Relaxed structures: amorphous Sn58Ga22Hf14In6 oxide

A learned potential made each cell by melting and quenching, and DFT then relaxed it at 0 K.

A cell of the glass, with its volume free (Ga8Hf5In2O65Sn20), relaxed in r2SCAN+rVV10:
100
Lattice="10.8486 0 0 0 10.8486 0 0 0 10.8486" pbc="T T T"
Ga 9.445 1.339 0.075
Ga 5.858 7.144 0.065
O 1.412 3.508 0.267
O 7.173 8.51 0.299
O 9.523 10.29 0.272
O 4.842 3.177 0.376
O 9.029 3.152 0.355
O 10.497 5.684 0.431
O 4.48 9.33 0.747
Sn 6.379 10.355 1.085
O 7.699 1.041 1.209
O 1.959 6.564 1.187
O 10.116 8.208 1.424
Sn 3.22 10.782 1.357
O 10.77 1.322 1.533
O 5.08 6.415 1.605
O 8.045 5.101 1.775
O 4.983 0.782 1.886
Sn 10.5 10.101 2.032
O 2.599 1.684 2.072
Hf 1.018 2.939 2.111
In 7.829 2.904 2.138
O 1.677 9.767 2.131
Sn 0.084 6.608 2.231
Sn 4.397 2.768 2.267
O 2.924 4.177 2.558
Ga 6.455 5.564 2.652
Sn 3.281 6.198 2.675
O 6.065 3.725 2.878
O 0.137 4.654 2.913
O 6.546 9.461 2.889
O 3.758 8.351 3.335
O 9.279 0.162 3.362
O 1.595 6.896 3.674
O 7.094 6.906 3.679
O 8.955 3.189 3.927
O 9.7 6.682 3.957
O 10.807 9.123 4.027
Ga 7.685 10.307 3.991
O 4.665 5.972 4.12
Sn 1.932 8.872 4.063
O 4.259 1.991 4.167
O 0.673 2.235 4.215
Sn 5.56 8.01 4.156
O 7.349 1.174 4.497
Sn 9.847 4.83 4.616
O 2.441 10.789 4.73
Sn 9.604 1.536 4.882
Ga 9.6 8.162 5.077
Sn 2.453 1.991 5.186
O 5.268 10.039 5.273
O 8.006 9.089 5.374
Sn 5.674 1.474 5.54
O 3.02 3.895 5.584
O 6.177 3.385 5.829
In 4.825 5.194 6.006
O 10.264 0.101 6.111
O 5.621 7.562 6.131
O 2.243 8.536 6.096
O 0.242 4.903 6.172
O 8.517 5.292 6.187
Sn 3.465 10.177 6.379
O 3.903 1.304 6.64
O 9.016 2.394 6.712
O 10.377 7.614 6.72
Sn 6.464 9.216 6.904
O 1.326 2.296 7.016
O 6.682 0.458 7.079
Sn 1.945 4.313 7.199
O 3.189 5.944 7.169
Sn 7.464 3.835 7.3
Sn 9.889 5.829 7.675
Sn 0.922 8.818 7.681
O 1.955 10.596 7.731
O 5.853 5.081 7.804
Sn 10.011 0.916 7.884
O 4.615 9.596 7.854
O 7.609 9.016 8.438
O 0.756 5.185 8.623
O 10.282 9.719 8.614
O 3.167 3.264 8.698
O 8.829 4.386 8.69
Ga 3.498 6.936 8.671
Ga 6.79 1.02 8.835
Sn 2.184 1.503 8.807
O 6.381 2.784 8.75
O 1.914 7.817 9.047
O 8.566 1.006 9.24
O 0.271 1.536 9.422
O 9.254 6.86 9.352
O 4.873 7.816 9.508
Hf 5.044 4.173 9.594
Ga 4.436 9.684 9.7
O 3.519 5.537 9.936
Hf 8.866 8.763 9.885
O 5.903 10.834 10.01
O 3.059 0.221 10.163
O 6.597 5.498 10.345
Hf 1.546 5.306 10.492
Hf 8.653 5.068 10.676

A cell of the glass, with its volume free (Ga8Hf5In2O67Sn21), relaxed in r2SCAN+rVV10:
103
Lattice="10.9352 0 0 0 10.9352 0 0 0 10.9352" pbc="T T T"
O 4.15 4.765 0.291
O 6.629 1.808 0.356
Hf 10.622 3.004 0.494
O 2.685 10.241 0.641
Sn 7.861 5.448 0.698
O 0.325 5.2 0.802
O 6.328 6.673 0.849
O 9.198 1.621 0.851
O 1.551 2.08 0.864
O 5.477 10.156 1.028
Ga 6.3 8.516 1.12
O 8.932 3.909 1.458
O 6.308 4.157 1.457
O 2.041 8.009 1.471
Sn 9.048 10.685 1.68
Sn 4.826 5.834 1.916
O 7.989 8.902 1.993
Hf 7.476 2.405 2.142
Sn 1.128 6.426 2.176
O 4.779 7.938 2.284
O 0.071 10.783 2.287
Sn 3.566 9.608 2.38
O 10.555 7.907 2.547
O 0.019 3.029 2.623
O 8.472 6.061 2.615
O 2.941 5.643 2.723
Sn 1.294 1.474 2.847
O 3.104 0.668 3.017
O 7.934 0.671 2.982
O 5.773 2.427 3.409
Sn 9.663 4.5 3.413
Ga 0.379 9.343 3.44
Sn 8.714 7.846 3.569
O 5.374 5.273 3.781
O 0.297 5.652 3.793
O 5.068 10.167 3.761
O 8.028 3.474 3.91
O 2.105 9.128 3.947
Sn 4.843 1.094 4.501
Ga 6.383 3.945 4.626
O 9.797 9.394 4.567
O 0.638 1.295 4.733
In 3.616 5.834 4.75
O 7.115 8.135 4.828
O 9.129 6.619 5.141
O 4.095 7.807 5.231
O 3.397 2.105 5.314
O 10.132 4.133 5.393
O 1.857 6.507 5.548
Sn 5.507 9.217 5.501
O 6.117 0.268 6
In 10.044 2.255 6.03
Hf 10.891 5.997 6.022
Hf 2.27 8.466 6.03
O 5.992 2.864 6.12
O 6.397 5.313 6.212
O 3.618 10.255 6.163
Sn 2.038 1.088 6.267
O 3.408 4.498 6.336
Sn 7.618 6.896 6.507
O 1.121 10.242 6.484
O 0.249 7.942 6.587
Sn 10.068 9.612 6.632
O 9.243 0.525 6.714
O 0.961 2.623 7.054
O 6.084 8.16 7.143
Ga 6.751 1.571 7.326
Hf 5.05 4.292 7.434
O 8.633 8.349 7.536
Ga 1.982 4.063 7.558
O 8.906 5.681 7.577
O 8.53 2.559 7.872
O 0.641 5.326 7.85
O 3.215 8.283 7.878
Ga 3.28 10.218 8.053
O 2.862 1.134 8.197
O 5.683 2.76 8.608
Ga 8.509 4.255 8.648
O 5.093 5.995 8.626
O 10.103 10.008 8.626
O 7.246 0.495 8.849
O 3.29 4.095 8.844
Sn 5.209 8.045 8.897
O 4.87 10.078 8.966
Sn 9.285 0.817 9.075
O 1.828 10.073 9.288
Sn 8.937 8.547 9.592
O 0.08 1.587 9.835
O 10.02 4.12 9.774
Ga 3.565 5.755 9.766
Sn 10.908 5.959 9.792
O 7.188 4.434 9.955
O 1.907 6.448 9.952
O 10.924 7.991 10.048
O 6.868 8.569 10.046
Sn 2.219 0.925 10.249
Sn 5.776 0.26 10.324
O 8.93 6.582 10.333
O 4.013 7.662 10.448
Sn 2.051 8.471 10.454
O 4.183 1.591 10.58
Sn 5.457 3.318 10.592
O 8.828 10.271 10.7

A cell of the glass, with its volume free (Ga8Hf5In2O67Sn21), relaxed in r2SCAN+rVV10:
103
Lattice="10.8681 0 0 0 10.8681 0 0 0 10.8681" pbc="T T T"
Sn 0.818 8.317 0.107
Ga 8.889 10.79 0.107
O 4.27 0.981 0.249
O 7.316 1.353 0.22
Sn 5.192 7.652 0.213
Hf 8.907 6.574 0.312
O 1.262 2.045 0.491
O 0.038 6.407 0.591
O 9.609 8.795 0.626
O 5.259 9.663 0.603
O 9.508 2.758 0.891
Sn 7.446 3.3 0.937
O 6.972 7.111 0.953
Ga 1.101 0.476 1.538
O 8.42 4.977 1.474
O 2.257 5.122 1.501
O 10.029 0.216 1.698
O 4.037 7.318 1.787
Ga 4.436 10.808 1.898
O 1.126 8.167 2.141
O 5.918 4.48 2.258
O 7.591 10.252 2.305
O 2.633 10.453 2.27
Sn 0.773 6.081 2.521
O 9.021 7.105 2.473
In 4.026 5.302 2.692
Sn 9.245 9.117 2.71
Sn 9.751 2.095 2.834
O 7.775 2.539 2.774
Sn 7.246 6.002 2.772
O 5.149 1.278 3.009
Sn 2.973 8.503 3
O 0.778 1.679 3.088
O 10.857 4.276 3.268
O 4.759 9.44 3.486
Sn 6.995 0.824 3.598
O 3.066 3.592 3.699
O 2.529 6.495 3.741
O 5.815 6.793 3.876
O 10.849 6.75 4.334
O 10.416 9.83 4.25
O 8.865 0.927 4.352
O 8.049 4.997 4.439
O 8.138 8.683 4.472
Hf 1.398 2.949 4.617
In 4.505 2.586 4.675
Sn 6.121 8.588 4.704
O 2.335 8.833 4.833
Sn 9.963 5.079 5.051
O 1.965 1.04 5.203
O 6.537 2.251 5.194
O 10.171 2.988 5.279
O 6.684 10.505 5.387
Ga 6.983 4.031 5.599
O 5.229 4.565 5.551
Sn 1.088 10.16 5.553
O 1.092 4.874 5.685
Sn 1.693 6.977 5.663
Hf 8.888 10.208 5.72
O 4.389 1.215 6.254
O 0.305 8.408 6.349
O 3.487 6.973 6.38
O 2.34 2.987 6.547
O 6.143 7.758 6.535
Ga 5.012 6.146 6.676
O 10.541 0.289 6.776
O 9.233 5.896 6.838
Ga 9.532 2.162 6.861
Sn 6.218 1.092 6.997
O 8.194 0.864 7.098
Ga 2.738 1.215 7.056
O 8.034 3.506 7.066
O 8.633 8.899 7.279
O 2.09 10.306 7.381
Sn 1.511 4.402 7.701
O 0.928 6.346 7.758
Sn 10.113 7.51 7.771
O 6.196 5.321 7.904
O 10.649 3.08 8.035
O 5.774 10.38 8.179
O 3.43 4.915 8.316
Sn 6.959 8.652 8.326
Sn 8.145 5.002 8.424
O 5.567 2.099 8.7
Sn 0.697 10.724 8.818
O 2.074 1.49 8.85
O 8.415 7.033 9.132
O 10.857 8.798 9.124
Hf 5.102 4.088 9.233
O 5.433 7.856 9.169
O 10.047 0.908 9.708
O 1.287 4.272 9.727
O 9.48 4.769 9.876
O 7.599 9.924 9.912
O 6.971 4.119 10.045
Sn 5.901 0.275 10.106
Hf 10.657 2.951 10.138
O 2.465 7.438 10.3
Sn 2.729 5.472 10.446
Ga 2.867 1.965 10.468
O 3.744 3.523 10.589
O 4.728 5.721 10.612
O 1.345 10.262 10.764

A cell of the glass, with its volume free (Ga7Hf5In3O65Sn20), relaxed in r2SCAN+rVV10:
100
Lattice="10.6797 0 0 0 10.6797 0 0 0 10.6797" pbc="T T T"
Hf 4.265 0.705 0.133
O 8.919 10.286 0.089
O 5.866 1.944 0.224
Ga 1.943 9.26 0.227
O 8.329 2.244 0.263
Sn 10.207 2.669 0.306
O 6.863 4.95 0.324
O 6.176 9.878 0.291
Sn 2.894 3.647 0.403
Ga 7.358 0.662 0.528
O 1.991 7.305 0.722
O 3.774 9.194 0.656
Ga 10.037 9.148 0.958
O 9.228 7.38 1.091
Sn 0.416 5.991 1.175
O 2.687 1.747 1.26
O 5.155 6.987 1.26
O 9.762 4.325 1.446
O 1.046 9.958 1.616
O 4.303 3.982 1.818
O 1.837 4.67 1.827
O 10.462 1.58 1.987
Sn 5.297 9.005 1.966
Sn 5.907 5.203 2.093
O 4.894 0.407 2.169
O 7.434 0.824 2.414
Sn 1.553 0.937 2.787
O 9.626 9.307 2.765
O 6.9 3.479 2.917
O 7.058 8.828 2.978
O 7.601 5.896 3.074
O 10.314 6.202 3.07
Ga 5.901 1.755 3.19
Sn 8.645 7.603 3.152
Sn 9.122 0.508 3.342
Hf 8.792 4.172 3.302
Sn 3.113 4.098 3.531
O 4.827 5.389 3.878
O 4.733 8.731 3.865
O 2.787 0.005 4.016
O 1.911 2.524 4.115
O 4.44 2.607 4.084
O 9.13 2.37 4.201
O 0.186 0.42 4.455
O 0.999 8.209 4.644
O 2.127 5.336 4.699
In 2.965 8.757 4.921
Sn 6.394 9.546 4.881
O 6.127 0.844 4.971
Sn 0.349 6.222 4.956
O 8.496 10.151 5.002
O 9.486 4.803 5.13
O 9.291 7.595 5.186
Sn 3.415 1.387 5.373
O 6.618 7.595 5.365
Sn 5.373 6.086 5.64
Sn 10.454 9.478 5.727
Ga 9.712 1.884 5.912
O 3.7 7.17 6.026
O 4.046 10.164 6.168
O 8.005 2.454 6.622
O 7.176 5.545 6.553
O 4.688 2.26 6.709
O 0.931 6.267 6.82
Hf 7.944 7.513 6.94
O 6.774 9.612 6.911
O 10.159 0.427 6.968
O 10.516 3.196 7.005
O 2.216 1.156 7.097
Sn 8.742 4.337 7.147
Ga 2.746 5.919 7.128
Hf 6.439 1.243 7.179
O 1.482 9.018 7.229
O 4.605 5.311 7.298
O 2.487 4.004 7.571
O 9.567 8.743 7.622
O 9.307 6.236 7.721
Sn 3.152 10.024 7.953
Sn 1.297 2.538 8.246
Sn 4.372 3.584 8.234
Sn 0.424 7.402 8.419
O 6.243 2.993 8.465
O 4.92 0.323 8.695
O 7.628 0.466 8.762
O 2.309 6.741 8.82
O 4.295 8.337 8.837
Sn 9.548 10.505 8.828
O 7.305 7.536 8.906
In 6.192 9.292 8.969
O 8.574 4.139 9.16
O 0.006 1.411 9.415
O 3.427 2.378 9.578
O 2.491 10.6 9.731
O 10.516 6.126 9.946
O 0.265 8.957 9.863
O 3.986 4.999 9.975
In 8.383 6.108 10.029
Ga 7.052 3.296 10.103
O 1.071 3.61 10.082
Hf 3.725 7.019 10.267

A cell of the glass, with its volume free (Ga8Hf5In2O67Sn21), relaxed in r2SCAN+rVV10:
103
Lattice="10.8754 0 0 0 10.8754 0 0 0 10.8754" pbc="T T T"
O 5.432 5.363 0.039
O 8.005 6.817 0.021
O 6.91 10.651 0.019
Ga 4.541 3.702 0.09
O 5.315 2.094 0.505
Sn 1.881 7.203 0.47
O 7.708 3.741 0.559
Sn 2.593 10.616 0.594
O 1.451 1.413 0.686
O 2.897 3.77 0.845
Sn 8.835 0.092 0.954
O 1.064 5.474 1.128
Sn 6.993 5.6 1.335
Sn 6.203 9.133 1.337
O 8.346 9.107 1.364
In 9.523 7.416 1.461
O 4.278 9.801 1.677
Sn 6.673 2.576 1.924
O 8.844 5.638 2.249
O 10.336 0.117 2.3
O 7.54 0.816 2.289
O 6.332 7.268 2.255
O 2.219 7.865 2.304
O 0.168 3.256 2.506
Ga 1.919 4.088 2.47
O 2.007 10.647 2.538
O 5.903 4.368 2.591
Ga 0.874 1.434 2.677
O 2.448 2.426 3.267
O 10.417 8.064 3.26
O 6.253 9.58 3.318
O 8.015 3.071 3.351
Sn 9.577 4.258 3.544
O 2.641 5.479 3.505
Sn 3.328 9.386 3.475
O 5.585 1.932 3.657
Sn 1.244 7.091 3.944
Sn 10.6 9.906 4.144
Sn 6.908 0.359 4.245
O 0.096 5.517 4.308
Ga 3.749 1.918 4.427
In 6.292 7.748 4.352
O 4.158 7.799 4.474
O 1.583 9.014 4.621
O 8.64 10.194 4.639
O 4.101 10.836 4.619
O 0.203 0.9 4.694
Hf 6.513 3.803 4.744
O 8.156 5.067 4.902
Sn 3.826 5.691 5.12
O 5.81 5.831 5.14
O 10.155 3.349 5.33
O 4.358 3.652 5.25
O 7.328 1.958 5.512
O 2.036 6.566 5.828
O 7.703 7.692 5.922
O 6.339 10.16 5.918
Ga 0.226 4.792 6.082
O 3.218 1.526 6.243
Sn 9.968 1.625 6.302
O 10.416 9.522 6.342
O 1.726 3.926 6.571
Sn 8.306 9.482 6.608
Hf 4.508 10.821 6.697
Hf 7.895 5.757 6.786
O 9.95 6.098 6.822
O 6.756 4.053 6.881
O 3.799 5.321 7.247
O 8.536 0.464 7.286
Ga 7.221 2.234 7.368
Hf 3.327 3.168 7.391
O 2.958 9.827 7.519
O 0.483 1.066 7.66
O 5.231 1.624 7.706
O 9.147 2.858 7.746
Sn 0.989 9.959 7.723
Sn 2.279 6.672 7.817
O 6.545 6.582 8.237
O 0.85 8.003 8.194
O 4.014 7.574 8.299
O 5.608 10.039 8.381
O 8.69 8.34 8.498
O 0.831 5.47 8.682
Sn 10.129 6.81 8.813
O 8.748 5.285 8.901
Sn 4.897 5.824 8.991
O 2.128 2.753 9.094
O 4.466 3.838 9.108
O 7.144 2.233 9.251
Ga 4.213 9.141 9.31
Ga 7.217 7.775 9.522
Sn 5.752 0.861 9.648
Sn 0.535 1.519 9.732
Hf 8.766 3.409 9.684
O 0.981 10.447 9.72
O 3.901 0.13 10.01
O 2.895 6.009 9.976
O 10.71 3.416 10.239
Sn 1.589 4.361 10.269
O 9.454 1.276 10.39
O 5.648 8.267 10.413
O 2.762 8.772 10.563
O 10.818 7.508 10.682

A cell of the glass, with its volume free (Ga8Hf5In2O65Sn20), relaxed in r2SCAN+rVV10:
100
Lattice="10.6634 0 0 0 10.6634 0 0 0 10.6634" pbc="T T T"
O 6.067 0.587 0.046
O 7.274 3.145 0.003
O 7.808 7.92 0.068
Hf 9.626 9.033 0.08
O 1.922 4.448 0.221
O 1.894 1.851 0.451
O 9.673 4.44 0.501
O 4.641 3.49 0.614
Sn 8.009 1.281 0.69
O 6.493 5.703 0.686
Hf 8.645 6.14 0.987
Sn 5.745 7.726 1.024
O 0.52 10.111 1.027
Sn 1.793 6.29 1.104
O 3.567 10.162 1.369
O 9.571 2.155 1.657
Sn 2.852 3.308 1.702
Sn 6.337 3.896 1.729
O 8.689 10.334 1.779
Sn 5.224 0.521 1.928
O 9.45 7.905 1.902
O 6.26 9.454 2.069
O 6.701 1.895 2.269
O 0.106 5.708 2.324
Sn 0.378 0.981 2.363
Ga 10.051 3.889 2.437
O 4.337 7.565 2.438
O 1.683 7.893 2.392
O 8.134 4.658 2.537
O 2.93 5.186 2.505
O 7.155 7.148 2.552
O 1.145 2.876 2.724
O 4.082 2.149 2.895
Hf 7.988 8.939 3.096
Sn 3.154 9.154 3.124
O 5.57 4.779 3.372
Sn 0.032 7.383 3.441
O 1.685 10.534 3.624
O 4.637 10.474 3.854
Hf 4.053 6.084 4.017
Sn 7.269 5.761 4.128
O 9.982 9.151 4.066
O 10.14 1.23 4.192
O 9.974 4.109 4.387
O 8.863 6.991 4.439
O 3.325 7.952 4.715
Sn 4.613 1.567 4.831
O 5.744 6.814 5.008
O 7.274 9.161 4.997
O 0.956 6.844 5.13
O 6.632 1.435 5.21
Sn 0.307 10.373 5.228
Ga 10.342 2.617 5.495
O 3.195 5.294 5.604
O 7.638 4.67 5.665
Ga 0.063 5.285 5.659
O 2.992 1.575 5.973
O 4.959 3.247 5.962
O 1.029 3.807 6.218
Ga 7.16 10.574 6.169
Ga 2.319 7.645 6.301
Ga 5.579 8.152 6.293
In 8.847 8.009 6.398
O 1.701 9.472 6.401
Sn 7.036 3.035 6.458
O 9.272 10.07 6.511
O 0.473 1.179 6.62
O 8.908 2.256 6.659
Sn 2.991 3.64 6.748
O 5.389 10.009 6.785
O 9.752 6.236 6.908
O 4.019 7.682 7.201
O 7.07 7.847 7.407
Sn 2.188 0.506 7.547
O 7.36 0.556 7.915
O 1.785 6.808 7.969
Sn 9.495 0.733 8.119
O 2.202 2.418 8.319
O 7.232 3.733 8.298
O 3.663 4.51 8.446
O 5.084 1.983 8.507
O 10.648 4.551 8.71
Sn 10.547 6.551 8.728
O 9.702 8.385 8.742
Sn 3.736 6.539 8.783
Sn 5.537 10.641 8.817
O 0.741 0.049 8.923
O 5.634 5.852 8.924
O 3.483 10.364 8.886
Ga 7.007 7.125 9.098
Hf 5.455 3.709 9.337
O 9.76 2.313 9.409
Ga 8.786 4.002 9.445
O 8.512 5.924 9.485
Sn 0.952 3.125 9.714
O 5.516 8.468 9.74
O 8.799 0.027 9.94
In 2.176 10.488 10.511
O 3.277 7.034 10.634
O 0.228 7.106 10.659
